Relaxed point defects in Pt3Sn5Pb4O24 (P2)

Each is one defect in a periodic cell, named by the atoms that it adds and removes. Nearby atoms may have rearranged, and its site needn't be the most stable one. Unless it was free, the lattice is the bulk crystal's, which may come from another functional.

O in place of one Pt atom (O49Pb8Pt5Sn10, charge -6), loosely relaxed in r2SCAN+rVV10:
72
Lattice="0.006 0 9.523 9.5248 0 -0.0008 0 9.7748 0" pbc="T T T"
Pb 0.008 6.561 0.086
Pb 4.389 6.385 0.277
O 8.58 1.625 0.699
O 3.919 1.643 0.852
O 8.57 4.814 0.91
O 8.594 8.341 0.894
O 3.857 8.406 1.042
O 1.369 3.28 1.302
O 1.429 0.104 1.351
O 6.381 3.345 1.355
O 6.406 6.51 1.387
O 1.569 6.704 1.397
O 6.234 9.763 1.412
O 3.97 4.421 1.52
Pt 7.165 4.913 2.342
Sn 7.127 8.162 2.319
Pb 7.229 1.656 2.355
Sn 2.324 8.291 2.351
Pb 2.337 1.884 2.45
O 3.704 3.62 2.703
O 8.021 6.519 3.204
O 7.988 3.385 3.346
O 3.234 0.067 3.372
O 7.948 9.702 3.427
O 3.047 6.786 3.487
O 0.484 1.589 3.644
O 5.655 8.242 3.729
O 0.729 8.312 3.677
O 5.617 1.674 3.81
O 0.973 4.714 3.783
O 5.752 4.904 3.811
O 2.777 2.465 4.553
Pb 0.157 6.439 4.577
Sn 4.777 0.048 4.729
Sn 4.646 3.295 4.656
Pb 4.667 6.561 4.72
Pt 9.439 9.771 4.726
Sn 0.004 3.299 4.759
O 8.701 1.623 5.673
O 3.806 4.854 5.731
O 8.553 4.891 5.675
O 8.721 8.142 5.706
O 3.907 8.323 5.79
O 6.41 9.621 6.01
O 1.469 9.745 6.003
O 4.463 1.539 6.115
O 6.258 3.412 6.082
O 6.273 6.514 6.201
O 1.469 6.536 6.257
O 1.222 3.41 6.456
Pb 2.462 1.712 6.877
Pb 7.059 1.631 7.028
Pt 2.34 4.949 7.126
Pt 7.127 4.896 7.094
Sn 2.341 8.219 7.098
Sn 7.176 8.114 7.16
O 3.26 6.565 7.851
O 8.046 3.352 7.981
O 8.032 6.47 8.027
O 8.089 9.747 8.05
O 3.214 -0.001 8.088
O 3.24 3.405 8.086
O 0.824 1.588 8.425
O 5.694 4.823 8.505
O 0.943 4.925 8.545
O 5.67 8.236 8.538
O 0.85 8.273 8.495
O 5.713 1.648 8.643
Pt 0.013 0.062 9.436
Sn 0.047 3.259 9.396
Sn 4.761 0.016 9.459
Sn 4.802 3.284 9.497

O in place of one Pt atom (O49Pb8Pt5Sn10, charge -3, atomic moments summing to 0.9 μB), loosely relaxed in r2SCAN+rVV10:
72
Lattice="0.006 0 9.523 9.5248 0 -0.0008 0 9.7748 0" pbc="T T T"
Pb 0.079 6.505 0.049
Sn 4.754 9.77 0.003
O 8.676 1.577 0.878
O 3.957 4.868 0.942
O 8.62 8.25 0.938
O 3.993 1.65 0.971
O 8.581 4.807 0.977
O 3.912 8.212 1.013
O 1.573 3.244 1.134
O 1.492 9.724 1.224
O 6.306 3.349 1.367
O 6.385 6.508 1.44
O 6.256 9.691 1.402
O 1.502 6.601 1.497
Pb 2.217 1.691 2.253
Sn 2.343 8.179 2.332
Pb 7.124 1.633 2.351
Pt 7.142 4.886 2.372
Sn 7.194 8.141 2.406
O 3.059 4.469 3.087
O 3.201 0.049 3.324
O 7.962 6.466 3.306
O 7.934 3.334 3.37
O 3.295 3.209 3.527
O 7.955 9.751 3.469
O 0.64 8.343 3.586
O 0.836 4.689 3.715
O 5.629 8.22 3.744
O 0.703 1.637 3.803
O 5.676 4.835 3.769
O 2.875 6.926 3.778
O 5.594 1.643 3.851
Pb 0.25 6.46 4.542
Sn 4.722 0.001 4.738
Pt 9.486 0.005 4.742
Pb 4.655 6.514 4.699
Sn 9.455 3.31 4.799
Sn 4.873 3.277 4.875
O 8.742 8.17 5.69
O 4.008 1.634 5.782
O 8.788 1.608 5.764
O 3.921 4.817 5.845
O 8.659 4.902 5.784
O 3.992 8.269 5.907
O 1.545 9.696 5.993
O 6.434 3.336 6.123
O 6.31 9.708 6.108
O 1.532 3.351 6.157
O 6.331 6.476 6.156
O 1.528 6.477 6.279
Pb 2.328 1.619 7.122
Pt 7.192 4.908 7.115
Sn 7.189 8.105 7.069
Sn 2.357 8.152 7.122
Pb 7.187 1.601 7.174
Pt 2.378 4.879 7.151
O 3.238 3.322 8.091
O 8.024 3.366 8.099
O 3.132 6.502 8.096
O 7.963 6.488 8.083
O 3.211 9.72 8.168
O 7.975 9.67 8.182
O 0.645 1.561 8.433
O 0.861 4.821 8.446
O 5.689 4.813 8.414
O 0.772 8.253 8.433
O 5.648 8.201 8.5
O 5.588 1.645 8.579
Sn 4.743 3.318 9.513
Sn 9.521 3.261 9.498
Pb 4.787 6.478 9.499
Pt 9.485 9.755 9.467

O in place of one Sn atom (O49Pb8Pt6Sn9, charge +2), loosely relaxed in r2SCAN+rVV10:
72
Lattice="0.006 0 9.523 9.5248 0 -0.0008 0 9.7748 0" pbc="T T T"
Pt 0.003 0.048 0.001
Pb 4.763 6.221 0.002
Pb 9.522 6.55 0
O 3.78 1.555 0.502
O 8.781 1.637 0.959
O 8.617 4.854 1.012
O 3.823 8.023 0.969
O 8.719 8.285 1.01
O 3.781 4.747 1.159
O 1.567 9.767 1.259
O 6.344 3.528 1.403
O 1.481 3.403 1.462
O 1.493 6.475 1.546
O 6.371 6.477 1.463
O 6.162 9.656 1.485
Pb 7.103 1.676 2.301
Pb 2.363 1.675 2.379
Pt 2.374 4.923 2.413
Pt 7.177 4.898 2.398
Sn 2.351 8.172 2.368
Sn 7.187 8.166 2.411
O 8.034 3.369 3.344
O 8.029 6.501 3.263
O 3.342 9.75 3.256
O 8.052 0.005 3.406
O 3.215 3.389 3.384
O 3.137 6.501 3.361
O 0.819 1.623 3.845
O 5.577 1.67 3.807
O 0.918 4.857 3.763
O 5.703 4.855 3.75
O 0.857 8.3 3.782
O 5.726 8.22 3.853
Sn 9.525 3.291 4.746
Sn 4.772 0.026 4.761
Pt 0.002 0.051 4.754
Sn 4.774 3.297 4.76
Pb 4.761 6.538 4.767
Pb 9.526 6.556 4.763
O 8.718 1.626 5.667
O 3.963 1.671 5.71
O 8.601 4.85 5.739
O 3.815 8.226 5.681
O 8.66 8.302 5.723
O 3.84 4.844 5.785
O 1.475 9.766 6.109
O 1.491 3.375 6.153
O 6.306 3.379 6.16
O 1.522 6.505 6.24
O 6.394 6.493 6.165
O 6.192 9.75 6.275
Pb 7.185 1.668 7.143
Pt 2.349 4.894 7.117
Pt 7.163 4.916 7.112
Sn 2.35 8.165 7.121
Pb 2.409 1.668 7.184
Sn 7.181 8.167 7.152
O 8.062 6.477 7.954
O 3.369 9.665 8.038
O 8.064 3.403 8.054
O 3.116 3.5 8.135
O 3.16 6.466 8.062
O 7.966 9.758 8.269
O 5.784 4.748 8.394
O 0.744 1.628 8.547
O 0.9 4.863 8.496
O 0.818 8.282 8.518
O 5.709 8.017 8.55
O 5.795 1.548 9.033
O 4.75 2.449 9.445
Sn 0.017 3.303 9.518
Sn 4.772 9.495 9.52

O in place of one Sn atom (O49Pb8Pt6Sn9, charge -2, atomic moments summing to 1.8 μB), loosely relaxed in r2SCAN+rVV10:
72
Lattice="0.006 0 9.523 9.5248 0 -0.0008 0 9.7748 0" pbc="T T T"
Sn 4.748 0.002 0.016
Sn 4.725 3.273 0.023
O 8.865 3.636 0.766
O 3.884 1.632 0.918
O 8.731 8.068 0.969
O 3.938 8.173 1.028
O 3.907 4.859 1.061
O 8.538 4.87 1.117
O 1.624 9.581 1.171
O 9.061 1.264 1.287
O 1.619 3.523 1.327
O 6.246 3.359 1.434
O 6.298 9.705 1.366
O 1.59 6.479 1.488
O 6.329 6.492 1.471
Pb 2.1 1.664 2.164
Pb 7.263 1.647 2.314
Pt 2.421 4.88 2.419
Pt 7.07 4.895 2.446
Sn 2.414 8.155 2.414
Sn 7.2 8.158 2.363
O 3.217 0.007 3.323
O 3.183 3.302 3.374
O 7.954 3.377 3.432
O 3.135 6.529 3.426
O 7.877 6.483 3.375
O 7.964 9.696 3.51
O 0.878 4.81 3.711
O 5.568 4.833 3.735
O 0.785 8.245 3.713
O 5.626 8.252 3.711
O 5.619 1.663 3.799
O 0.774 1.61 3.851
Sn 4.749 0.06 4.727
Pb 0.014 6.508 4.736
Sn 4.702 3.251 4.756
Sn 9.521 3.276 4.79
Pb 4.796 6.55 4.752
Pt 9.524 9.771 4.757
O 3.899 1.64 5.747
O 8.806 1.588 5.742
O 3.909 8.248 5.741
O 8.609 4.845 5.76
O 3.901 4.859 5.786
O 8.722 8.231 5.762
O 1.547 9.723 6.015
O 1.578 3.4 6.103
O 6.27 3.353 6.1
O 1.622 6.491 6.166
O 6.354 6.571 6.174
O 6.28 9.756 6.176
Pt 2.407 4.916 7.118
Pt 7.105 4.884 7.087
Sn 2.395 8.186 7.087
Sn 7.185 8.18 7.148
Pb 2.237 1.653 7.229
Pb 7.227 1.681 7.214
O 7.989 3.455 8.029
O 3.262 3.385 8.094
O 3.152 6.517 8.094
O 7.937 6.456 8.061
O 3.287 9.689 8.123
O 0.941 4.782 8.342
O 0.783 8.216 8.345
O 7.997 9.702 8.267
O 5.648 4.818 8.485
O 5.652 8.209 8.518
O 0.714 1.516 8.628
O 5.614 1.65 8.644
Pb 0.172 6.419 9.364
Pb 4.798 6.509 9.497
Pt 0.037 9.673 9.519

O in place of one Sn atom (O49Pb8Pt6Sn9, charge -4), loosely relaxed in r2SCAN+rVV10:
72
Lattice="0.006 0 9.523 9.5248 0 -0.0008 0 9.7748 0" pbc="T T T"
Sn 4.785 3.316 0.017
O 8.332 1.233 0.294
O 8.456 8.084 0.687
O 3.812 1.67 0.779
O 8.33 4.827 0.897
O 3.784 4.882 0.919
O 3.79 8.247 0.859
O 8.931 2.112 1.282
O 6.148 0.02 1.541
O 1.2 9.585 1.514
O 6.128 3.384 1.575
O 1.354 3.614 1.59
O 6.155 6.549 1.593
O 1.43 6.52 1.723
Pb 2.038 1.721 2.037
Sn 7.19 8.205 2.306
Pt 2.451 4.93 2.445
Pt 7.112 4.962 2.392
Sn 2.413 8.196 2.392
Pb 7.218 1.722 2.477
O 3.332 0.052 3.178
O 3.361 3.305 3.192
O 8.059 6.544 3.171
O 3.409 6.598 3.186
O 8.261 9.72 3.198
O 8.062 3.494 3.375
O 5.689 1.673 3.949
O 1.106 4.849 3.933
O 5.753 4.863 3.895
O 5.791 8.305 3.852
O 0.993 1.629 3.989
O 1.074 8.26 3.989
Pt 0.029 0.026 4.734
Sn 4.709 0.066 4.736
Pb 0.032 6.531 4.722
Pb 4.8 6.565 4.74
Sn 0.038 3.292 4.777
Sn 4.705 3.303 4.751
O 8.545 1.611 5.434
O 8.517 8.243 5.487
O 3.791 1.669 5.645
O 3.734 4.884 5.584
O 8.509 4.872 5.604
O 3.73 8.265 5.592
O 6.14 3.343 6.255
O 1.408 3.392 6.311
O 1.457 6.507 6.34
O 6.164 6.57 6.331
O 1.325 9.745 6.267
O 6.169 9.768 6.273
Pt 2.429 4.936 7.131
Pt 7.137 4.899 7.058
Sn 2.368 8.176 7.128
Sn 7.183 8.167 7.085
Pb 7.299 1.689 7.242
Pb 2.321 1.676 7.275
O 8.198 3.475 7.847
O 3.438 6.525 7.837
O 8.139 6.485 7.802
O 8.378 9.622 7.82
O 3.452 3.407 7.962
O 3.467 9.683 7.966
O 5.809 4.846 8.594
O 5.712 1.672 8.696
O 1.244 4.79 8.654
O 5.853 8.264 8.664
O 1.16 8.028 8.751
O 1.145 1.388 8.952
Pt 0.056 9.573 9.402
Sn 4.793 0.042 9.52
Pb 0.032 6.208 9.521
Pb 4.799 6.543 9.477

O in place of one Sn atom (O49Pb8Pt6Sn9, charge -6), loosely relaxed in r2SCAN+rVV10:
72
Lattice="0.006 0 9.523 9.5248 0 -0.0008 0 9.7748 0" pbc="T T T"
Sn 9.506 3.329 0.029
Sn 4.657 3.295 0.112
Pb 0.231 6.61 0.127
O 8.639 1.659 0.877
O 8.486 4.84 0.904
O 3.945 1.604 0.984
O 3.781 4.871 1.041
O 8.632 8.32 0.951
O 1.471 0.093 1.068
O 4.028 8.114 1.06
O 2.664 7.911 1.151
O 1.511 3.251 1.403
O 6.229 3.385 1.446
O 6.235 9.674 1.428
O 6.344 6.509 1.533
O 1.096 6.173 1.997
Pb 2.27 1.394 2.441
Pb 7.122 1.647 2.392
Pt 7.164 4.906 2.395
Sn 7.23 8.148 2.434
Pt 2.35 4.739 2.477
O 3.367 3.195 3.301
O 8.06 3.37 3.329
O 8.035 6.464 3.315
O 3.379 9.772 3.427
O 7.99 9.762 3.474
O 2.938 6.309 3.558
O 0.797 8.579 3.597
O 5.698 4.835 3.776
O 5.729 8.212 3.824
O 0.688 1.679 3.911
O 1.014 4.586 3.905
O 5.705 1.675 3.966
Pb 0.521 6.633 4.271
Pb 4.682 6.522 4.691
Sn 4.773 0.006 4.784
Pt 9.477 0.038 4.8
Sn 4.755 3.291 4.78
Sn 9.391 3.301 4.921
O 8.772 8.148 5.661
O 8.643 4.958 5.762
O 3.882 8.217 5.821
O 8.74 1.622 5.862
O 4.065 1.666 5.86
O 3.905 4.791 5.872
O 6.385 3.397 6.069
O 1.518 9.722 6.057
O 6.309 9.679 6.108
O 1.521 3.348 6.207
O 1.531 6.459 6.246
O 6.278 6.502 6.245
Pt 7.189 4.914 7.115
Sn 2.318 8.139 7.136
Sn 7.29 8.116 7.069
Pb 2.353 1.613 7.166
Pb 7.063 1.652 7.15
Pt 2.372 4.879 7.174
O 8.073 3.382 8.047
O 3.107 6.498 8.122
O 7.962 6.482 8.126
O 3.183 3.345 8.202
O 3.258 9.668 8.158
O 7.928 9.74 8.153
O 5.713 8.307 8.439
O 0.69 8.363 8.37
O 0.674 1.676 8.502
O 5.671 4.703 8.471
O 0.914 4.831 8.522
O 5.556 1.702 8.634
Pb 4.936 6.478 9.383
Sn 4.78 0.007 9.521
Pt 9.449 0.1 9.454

O in place of one Sn atom (O49Pb8Pt6Sn9, charge +1, atomic moments summing to 0.9 μB), loosely relaxed in r2SCAN+rVV10:
72
Lattice="0.006 0 9.523 9.5248 0 -0.0008 0 9.7748 0" pbc="T T T"
Sn 0.006 3.303 -0.001
Pb 4.747 6.247 0.035
Pb 9.523 6.547 0.009
O 3.774 1.555 0.488
O 8.785 1.633 0.96
O 8.625 4.854 1.004
O 3.823 8.046 0.974
O 8.718 8.281 1.008
O 3.769 4.725 1.137
O 1.574 9.765 1.254
O 6.365 3.506 1.39
O 1.473 3.399 1.464
O 1.499 6.49 1.542
O 6.374 6.483 1.456
O 6.159 9.654 1.481
Pb 7.107 1.678 2.304
Pb 2.365 1.675 2.369
Pt 2.368 4.92 2.416
Pt 7.183 4.899 2.401
Sn 2.345 8.177 2.374
Sn 7.19 8.173 2.414
O 8.016 6.523 3.283
O 3.339 9.749 3.262
O 8.03 0.013 3.407
O 3.215 3.376 3.383
O 8.024 3.367 3.361
O 3.133 6.51 3.362
O 0.821 1.63 3.838
O 5.566 1.663 3.807
O 5.692 4.849 3.755
O 0.905 4.863 3.772
O 5.714 8.221 3.845
O 0.854 8.302 3.778
Sn 0.003 3.292 4.744
Sn 4.767 0.024 4.766
Pt 9.526 0.055 4.752
Sn 4.771 3.295 4.754
Pb 4.765 6.529 4.76
Pb 0.006 6.563 4.759
O 8.724 1.635 5.677
O 3.968 1.673 5.727
O 3.827 8.218 5.689
O 8.666 8.301 5.733
O 3.851 4.842 5.78
O 8.6 4.853 5.751
O 1.493 9.759 6.106
O 1.491 3.372 6.154
O 6.304 3.366 6.159
O 1.532 6.507 6.238
O 6.398 6.499 6.161
O 6.192 9.742 6.273
Pb 7.187 1.665 7.142
Pt 2.351 4.894 7.122
Pt 7.17 4.917 7.105
Sn 2.352 8.162 7.12
Pb 2.39 1.657 7.176
Sn 7.184 8.162 7.151
O 8.07 3.395 8.047
O 8.061 6.483 7.962
O 3.372 9.662 8.035
O 3.113 3.493 8.139
O 3.174 6.469 8.071
O 7.962 9.752 8.267
O 5.788 4.763 8.365
O 0.893 4.861 8.502
O 0.82 8.273 8.518
O 0.745 1.631 8.55
O 5.703 8.015 8.552
O 5.808 1.544 9.023
O 4.758 2.451 9.437
Pt 0.009 0.044 9.522
Sn 4.777 9.51 9.513

O in place of one Sn atom (O49Pb8Pt6Sn9, charge -1, atomic moments summing to 2.7 μB), loosely relaxed in r2SCAN+rVV10:
72
Lattice="0.006 0 9.523 9.5248 0 -0.0008 0 9.7748 0" pbc="T T T"
Sn 4.729 3.28 0
Pt 0.021 9.696 0.01
O 8.871 3.606 0.72
O 3.915 1.633 0.91
O 3.896 4.855 1.042
O 8.706 8.079 0.956
O 3.926 8.181 1.012
O 8.539 4.826 1.105
O 1.597 9.609 1.209
O 8.983 1.247 1.268
O 1.614 3.501 1.337
O 6.238 3.362 1.432
O 6.286 9.702 1.375
O 1.575 6.474 1.484
O 6.323 6.481 1.478
Pb 2.181 1.673 2.195
Pb 7.159 1.644 2.355
Pt 2.42 4.879 2.408
Pt 7.072 4.882 2.446
Sn 7.193 8.148 2.363
Sn 2.413 8.156 2.405
O 3.233 0.003 3.322
O 3.199 3.32 3.377
O 7.955 3.356 3.413
O 3.138 6.53 3.409
O 7.884 6.475 3.366
O 8.009 9.711 3.46
O 0.885 4.81 3.709
O 0.797 8.241 3.715
O 5.647 8.268 3.732
O 0.77 1.6 3.822
O 5.592 1.667 3.843
O 5.58 4.83 3.751
Pb 0.018 6.508 4.728
Pb 4.804 6.556 4.736
Pt 0.005 9.77 4.746
Sn 4.729 0.053 4.755
Sn 4.682 3.267 4.789
Sn 9.524 3.272 4.772
O 8.808 1.588 5.727
O 8.601 4.844 5.737
O 3.891 8.233 5.735
O 8.718 8.235 5.75
O 3.876 1.643 5.753
O 3.869 4.882 5.787
O 1.527 9.718 6.03
O 1.561 3.399 6.115
O 6.254 3.363 6.118
O 1.582 6.491 6.206
O 6.335 6.563 6.197
O 6.276 9.755 6.181
Pt 2.395 4.913 7.124
Pt 7.12 4.885 7.084
Sn 2.391 8.183 7.094
Sn 7.19 8.178 7.142
Pb 2.228 1.649 7.232
Pb 7.222 1.683 7.192
O 8.038 3.462 7.987
O 7.974 6.455 8.036
O 3.277 3.382 8.069
O 3.152 6.512 8.091
O 3.298 9.692 8.108
O 8.026 9.712 8.243
O 0.981 4.766 8.383
O 0.804 8.245 8.4
O 5.673 4.824 8.489
O 5.677 8.205 8.529
O 5.643 1.655 8.647
O 0.751 1.536 8.677
Pb 0.159 6.428 9.376
Sn 4.765 0 9.518
Pb 4.797 6.51 9.5

O in place of one Sn atom (O49Pb8Pt6Sn9, charge -3, atomic moments summing to 0.9 μB), loosely relaxed in r2SCAN+rVV10:
72
Lattice="0.006 0 9.523 9.5248 0 -0.0008 0 9.7748 0" pbc="T T T"
Sn 4.743 0.003 0.024
Sn 4.71 3.27 0.029
O 8.83 3.622 0.775
O 3.878 1.626 0.93
O 8.739 8.047 0.965
O 3.95 8.17 1.04
O 3.914 4.863 1.067
O 8.521 4.874 1.1
O 1.637 9.562 1.156
O 9.088 1.256 1.296
O 1.619 3.531 1.329
O 6.232 3.358 1.445
O 6.308 9.707 1.36
O 1.597 6.485 1.5
O 6.325 6.498 1.474
Pb 2.053 1.669 2.138
Pb 7.298 1.654 2.297
Pt 2.429 4.883 2.428
Pt 7.071 4.899 2.445
Sn 2.416 8.156 2.42
Sn 7.209 8.161 2.361
O 3.211 0.013 3.322
O 3.182 3.293 3.373
O 7.951 3.381 3.441
O 3.131 6.543 3.444
O 7.882 6.486 3.374
O 7.949 9.697 3.526
O 0.875 4.811 3.711
O 5.569 4.84 3.73
O 0.774 8.251 3.706
O 5.626 8.251 3.707
O 5.632 1.661 3.791
O 0.772 1.615 3.862
Sn 4.753 0.065 4.718
Sn 4.707 3.251 4.744
Pb 0.02 6.509 4.74
Pt 9.521 0 4.761
Sn 9.521 3.28 4.799
Pb 4.792 6.548 4.758
O 3.907 1.641 5.748
O 3.917 8.26 5.747
O 8.814 1.589 5.756
O 3.941 4.854 5.783
O 8.604 4.85 5.756
O 8.718 8.23 5.761
O 1.553 9.731 6.011
O 6.282 3.346 6.083
O 1.59 3.405 6.091
O 1.642 6.507 6.143
O 6.358 6.578 6.169
O 6.284 9.755 6.177
Pt 2.417 4.928 7.108
Pt 7.1 4.881 7.089
Sn 2.393 8.191 7.086
Pb 2.232 1.665 7.232
Pb 7.221 1.68 7.219
Sn 7.187 8.176 7.156
O 7.983 3.441 8.029
O 3.257 3.383 8.103
O 3.154 6.527 8.096
O 7.906 6.459 8.083
O 3.282 9.692 8.129
O 0.91 4.786 8.319
O 0.769 8.201 8.319
O 7.992 9.698 8.273
O 5.647 4.809 8.492
O 5.641 8.215 8.514
O 0.721 1.508 8.643
O 5.6 1.648 8.646
Pb 0.19 6.391 9.352
Pb 4.8 6.506 9.492
Pt 0.044 9.651 9.516

Pb in place of one O atom (O47Pb9Pt6Sn10, charge +2), loosely relaxed in r2SCAN+rVV10:
72
Lattice="0.006 0 9.523 9.5248 0 -0.0008 0 9.7748 0" pbc="T T T"
Pb 4.777 6.521 0.06
Pb 9.46 6.502 0.073
O 8.618 1.635 0.645
O 8.532 4.736 0.842
O 8.533 8.273 0.819
O 3.845 4.809 0.925
O 3.838 8.252 0.887
O 1.648 3.34 1.255
O 1.502 9.68 1.283
O 6.12 3.335 1.464
O 6.14 9.699 1.454
O 1.481 6.469 1.594
O 6.268 6.487 1.576
Pb 3.807 1.663 1.981
Pb 7.158 1.622 2.295
Pt 7.178 4.853 2.333
Pt 2.41 4.848 2.353
Sn 7.21 8.143 2.417
Sn 2.383 8.171 2.368
Pb 0.789 1.638 2.473
O 8.208 6.437 3.035
O 8.183 3.301 3.179
O 3.253 6.484 3.237
O 8.286 9.76 3.214
O 3.307 3.293 3.306
O 3.336 9.762 3.289
O 5.514 1.64 3.717
O 1.019 4.716 3.814
O 5.803 4.82 3.824
O 5.768 8.235 3.854
O 1.075 8.295 3.997
O 1.247 1.588 4.747
Pb 0.119 6.487 4.668
Pb 4.762 6.507 4.742
Sn 4.776 3.322 4.793
Sn 4.754 9.749 4.8
Sn 9.501 3.28 4.927
Pt 0.005 9.76 4.879
O 8.421 8.175 5.358
O 8.423 1.579 5.456
O 8.443 4.875 5.521
O 3.744 8.211 5.646
O 4.016 1.652 5.72
O 3.732 4.835 5.661
O 6.146 3.367 6.332
O 6.264 6.49 6.254
O 6.145 9.7 6.3
O 1.467 6.469 6.36
O 1.263 3.481 6.517
O 1.145 9.554 6.461
Pb 2.272 1.604 6.91
Sn 7.247 8.116 7.041
Pt 7.202 4.923 7.058
Pb 7.154 1.626 7.161
Pt 2.416 4.925 7.188
Sn 2.386 8.106 7.186
O 8.227 6.481 7.793
O 8.196 3.378 7.871
O 3.428 6.497 7.929
O 3.336 3.309 8.001
O 3.369 9.734 7.999
O 8.161 9.701 8.007
O 0.993 1.56 8.639
O 5.929 4.958 8.591
O 5.881 8.087 8.572
O 1.107 4.951 8.663
O 1.011 8.16 8.722
O 5.635 1.646 8.787
Sn 0.132 3.309 9.31
Sn 4.872 3.447 9.278
Sn 4.892 9.62 9.302
Pt 0.041 9.74 9.429

Pb in place of one O atom (O47Pb9Pt6Sn10, charge +4), loosely relaxed in r2SCAN+rVV10:
72
Lattice="0.006 0 9.523 9.5248 0 -0.0008 0 9.7748 0" pbc="T T T"
Pb 0.005 6.501 0.059
Pb 4.649 6.517 0.067
O 3.997 4.741 1.048
O 4.005 8.303 1.046
O 8.706 8.26 1.044
O 9.023 1.608 1.07
O 8.648 4.793 1.077
O 1.59 9.62 1.125
O 1.631 3.409 1.222
O 6.274 0.069 1.419
O 6.312 3.242 1.407
O 1.706 6.472 1.417
O 6.369 6.459 1.373
Pb 4.48 1.733 2.013
Pb 1.675 1.599 2.25
Pt 2.443 4.844 2.359
Pt 7.102 4.869 2.383
Sn 2.445 8.149 2.412
Sn 7.096 8.132 2.362
Pb 7.551 1.61 2.593
O 3.227 0.11 3.297
O 3.2 3.211 3.331
O 7.892 6.466 3.306
O 3.168 6.452 3.355
O 7.953 3.444 3.499
O 7.933 9.598 3.619
O 0.914 4.761 3.672
O 5.562 4.793 3.688
O 0.824 8.286 3.71
O 5.522 8.25 3.689
O 0.389 1.623 3.791
O 5.604 1.646 3.817
Pb 0.059 6.49 4.666
Pb 4.806 6.51 4.773
Pt 0.004 9.743 4.834
Sn 0.019 3.329 4.899
Sn 4.721 3.321 4.881
Sn 4.719 9.738 4.861
O 4.03 1.637 5.796
O 3.863 8.167 5.791
O 8.851 1.588 5.852
O 3.912 4.876 5.874
O 8.755 4.867 5.877
O 8.921 8.197 5.866
O 6.575 6.506 6.013
O 1.608 9.742 6.008
O 1.664 3.349 6.104
O 6.352 3.36 6.126
O 1.626 6.439 6.16
O 6.294 9.672 6.179
Pb 7.17 1.623 7.119
Pt 7.193 4.933 7.091
Sn 2.285 8.127 7.122
Sn 7.289 8.113 7.113
Pb 2.375 1.619 7.179
Pt 2.388 4.898 7.169
O 8.008 6.46 8.056
O 3.219 3.348 8.2
O 7.793 3.379 8.249
O 3.021 6.508 8.202
O 3.246 9.671 8.167
O 5.627 5.046 8.296
O 7.877 9.729 8.318
O 0.838 4.837 8.432
O 5.692 8.015 8.412
O 0.657 8.238 8.417
O 0.678 1.603 8.491
O 5.475 1.633 8.597
Sn 4.982 3.468 9.231
Sn 4.95 9.597 9.277
Sn 9.481 3.32 9.418
Pt 9.499 9.753 9.48

Pb in place of one O atom (O47Pb9Pt6Sn10, charge -2), loosely relaxed in r2SCAN+rVV10:
72
Lattice="0.006 0 9.523 9.5248 0 -0.0008 0 9.7748 0" pbc="T T T"
Sn 4.799 3.328 0.019
Sn 4.8 9.739 0.034
Sn 9.44 3.319 0.225
O 8.771 8.358 0.947
O 4.025 1.648 0.965
O 8.807 1.594 1.009
O 4.026 4.89 0.979
O 3.932 8.202 1.031
O 1.607 9.767 1.064
O 6.473 3.325 1.158
O 6.51 6.564 1.221
O 8.704 4.853 1.255
O 6.344 9.733 1.338
O 1.582 3.411 1.367
O 1.539 6.529 1.533
Pb 2.385 1.612 2.311
Pt 7.015 4.916 2.291
Sn 2.329 8.21 2.299
Sn 7.242 8.158 2.324
Pb 7.149 1.636 2.406
Pt 2.358 4.973 2.457
O 3.223 9.719 3.338
O 3.127 3.338 3.441
O 7.666 3.43 3.409
O 7.661 6.455 3.377
O 5.427 4.847 3.516
O 3.034 6.6 3.451
O 0.741 8.495 3.547
O 7.94 9.737 3.523
O 0.679 1.543 3.601
O 5.587 8.247 3.578
O 5.452 1.651 3.692
Pb 0.332 3.735 3.823
Pb 0.149 6.571 4.539
Pt 0.006 0.086 4.739
Sn 4.726 3.314 4.69
Pb 4.798 6.55 4.662
Sn 4.749 9.745 4.652
O 3.883 8.232 5.733
O 4.179 1.607 5.778
O 8.693 1.633 5.795
O 3.994 4.889 5.841
O 8.826 8.262 5.781
O 8.632 4.734 5.86
O 1.615 0.047 5.98
O 1.829 3.33 6.045
O 6.266 3.367 6.043
O 6.299 9.559 5.98
O 6.372 6.518 6.123
O 1.659 6.399 6.232
Sn 9.494 3.192 6.78
Pb 6.846 1.54 6.975
Sn 2.317 8.139 7.041
Pt 7.057 4.904 7.082
Sn 7.282 8.129 7.103
Pb 2.634 1.55 7.221
Pt 2.507 4.872 7.167
O 7.922 3.335 8.116
O 7.854 6.431 8.056
O 7.91 0.025 8.174
O 3.261 3.315 8.203
O 3.032 6.528 8.212
O 3.282 9.588 8.174
O 0.799 4.495 8.252
O 0.704 8.421 8.259
O 0.667 1.786 8.388
O 5.551 4.844 8.351
O 5.676 8.248 8.446
O 5.448 1.629 8.514
Pt 9.506 0.096 9.395
Pb 4.815 6.527 9.446
Pb 0.122 6.557 9.377
